Orthorhombic MgB2O4 from first principles

This crystal was modelled from CaB2S4 (Cccm; itself a constructed crystal) by replacing S by O, then replacing Ca by Mg.

Method
Structure relaxed by r2SCAN in a DFT program. Relaxed separately: the hybrid HSE06 and PBEsol.

Computing times, on virtual CPUs of a shared Intel Xeon server
Method | k-points | One run
r2SCAN | 7×7×3 | 93 s on 1 CPU
PBEsol | 7×7×3 | 66 s on 1 CPU
HSE06 | 4×4×2 | 93 s on 1 CPU
B3LYP | 4×4×2 | 93 s on 1 CPU
One run is the wall time to compute the 14-atom cell from scratch, at fixed geometry with those k-points, plus any analysis of its bands, orbitals and charges, which differs between methods. Semilocal runs correct the energies, forces and stresses of HSE06 and B3LYP for a coarse k-mesh, and a single run's time leaves them out.

The HSE06 k-mesh is coarse, which can put its gap about 0.05 eV off.

Structure
The crystal is orthorhombic (Cccm). Its primitive cell in extended XYZ format, in Å:
14
Lattice="2.0182 -3.7625 0 2.0182 3.7625 0 0 0 7.525" pbc="T T T"
B 2.02 -1.805 0
B 2.016 1.805 0
B 2.02 1.805 3.763
B 2.016 -1.805 3.763
O 1.009 1.881 1.08
O 1.009 1.881 6.445
O 1.009 -1.881 2.683
O 1.009 -1.881 4.842
O 0.959 -0.803 0
O 3.077 0.803 0
O 0.959 0.803 3.763
O 3.077 -0.803 3.763
Mg 0 0 1.881
Mg 0 0 5.644

Properties
Band gap (eV): r2SCAN gives 6.59, HSE06 gives 7.63, PBEsol gives 5.75
Formation energy (eV/atom): r2SCAN gives −2.556, HSE06 gives −2.466, PBEsol gives −2.456
Volume per atom (Å³): r2SCAN gives 8.16, HSE06 gives 8.17, PBEsol gives 8.18
Mean static permittivity: r2SCAN gives 11.6, PBEsol gives 11.7
Bulk modulus (GPa): PBEsol gives 134
Harmonic-mean electron mass (m_e): r2SCAN gives 0.586, HSE06 gives 0.592, PBEsol gives 0.575

In r2SCAN the gap is direct; the valence edge is mainly O p; the conduction edge is mainly Mg s and O s.

Stability
At 0 K, r2SCAN finds no imaginary vibration at the zone centre, though HSE06 finds almost no stiffness against one strain.